Relaxed structures from a DFT study of the aqueous cleavage of the Si-O bond of Si(OH)3-OSiH3 (a cluster model of SiO2) by NH2OH (by its O); 3 further explicit waters

They can include metastable forms and fragments. Learned potentials proposed many of the starting structures.

The reactants' complex (15 H, 1 N, 8 O and 2 Si atoms, singlet), relaxed in B3LYP-D4 in a continuum of water:
26
pbc="F F F"
O -1.534 2.027 -0.656
Si -1.239 0.469 -0.291
O -0.184 0.409 0.962
O -0.645 -0.405 -1.545
O -2.687 -0.172 0.087
Si -3.54 -1.574 0.229
O 1.718 -2.553 0.575
N 0.751 -2.05 1.493
O 0.643 3.591 -1.022
O 2.16 1.681 0.266
O 2.073 -0.573 -1.299
H -0.761 2.634 -0.806
H 0.185 -0.517 1.19
H 0.338 -0.485 -1.595
H -2.74 -2.583 0.967
H -3.875 -2.102 -1.116
H -4.784 -1.277 0.973
H 1.371 1.287 0.71
H 1.176 -2.123 2.422
H 1.852 -1.835 -0.09
H 1.309 3.043 -0.544
H -0.027 -2.718 1.482
H 0.585 4.417 -0.518
H 2.812 1.844 0.964
H 2.722 -0.696 -2.008
H 2.32 0.259 -0.829

The products' complex (15 H, 1 N, 8 O and 2 Si atoms, singlet), relaxed in B3LYP-D4 in a continuum of water:
26
pbc="F F F"
O 2.073 -1.124 1.585
Si 0.921 -0.308 0.81
O 1.391 1.253 0.71
O 0.607 -0.935 -0.667
O -1.007 2.343 -0.266
Si -1.653 3.865 -0.13
O -0.453 -0.446 1.756
N -1.629 0.213 1.257
O 1.108 -3.577 -1.267
O 2.301 -3.736 1.187
O -0.264 0.828 -2.461
H 2.153 -2.117 1.478
H 0.726 1.875 0.344
H 0.284 -0.331 -1.396
H -3.084 3.869 -0.525
H -1.537 4.361 1.264
H -0.876 4.734 -1.043
H -1.035 0.522 -2.964
H -1.357 1.576 0.308
H -2.195 -0.52 0.815
H 0.917 -2.616 -1.156
H -2.138 0.492 2.101
H 1.88 -3.809 0.292
H 1.744 -4.267 1.777
H -0.621 1.478 -1.811
H 1.744 -3.626 -1.997

An intermediate (15 H, 1 N, 8 O and 2 Si atoms, singlet), relaxed in B3LYP-D4 in a continuum of water:
26
pbc="F F F"
O -1.549 1.087 0.822
Si -0.193 1.138 -0.153
O -0.223 1.709 -1.733
O 1.199 0.302 0.305
O 0.339 2.635 0.516
Si -0.175 3.677 1.659
O -0.834 -0.479 -0.869
N -0.208 -0.948 -2.022
O 1.241 -2.252 1.318
O -1.484 -2.617 0.755
O 1.83 -2.708 -1.314
H -2.162 0.353 0.67
H 0.149 2.597 -1.827
H 1.845 0.878 0.74
H -1.51 4.25 1.338
H 0.8 4.796 1.736
H -0.256 3.043 3.002
H 1.237 -1.301 1.052
H -0.893 -1.479 -2.578
H 0.109 -0.14 -2.586
H 0.29 -2.494 1.287
H 0.604 -1.587 -1.793
H -2.124 -2.322 1.421
H -1.343 -1.835 0.171
H 1.622 -3.616 -1.584
H 1.686 -2.687 -0.333

An intermediate (15 H, 1 N, 8 O and 2 Si atoms, singlet), relaxed in B3LYP-D4 in a continuum of water:
26
pbc="F F F"
O 0.488 0.393 -1.36
Si -0.613 -0.687 -0.727
O -0.12 -1.594 0.599
O -2.238 -0.695 -1.095
O -1.12 0.669 0.503
Si -2.663 1.33 0.692
O -0.276 -1.94 -1.922
N 0.966 -1.829 -2.625
O 0.657 1.639 1.966
O 1.339 -0.848 2.806
O 2.096 2.286 -0.238
H 1.017 -0.118 -2.028
H 0.199 -2.472 0.34
H -2.481 -1.245 -1.853
H -3.121 1.965 -0.559
H -2.476 2.368 1.733
H -3.619 0.315 1.175
H 3.008 1.961 -0.29
H 0.749 -2.055 -3.6
H -0.363 1.081 1.123
H 1.317 1.943 1.292
H 1.043 0.822 2.372
H 0.842 -1.176 2.017
H 1.565 -2.588 -2.286
H 1.549 1.598 -0.694
H 2.257 -1.121 2.658
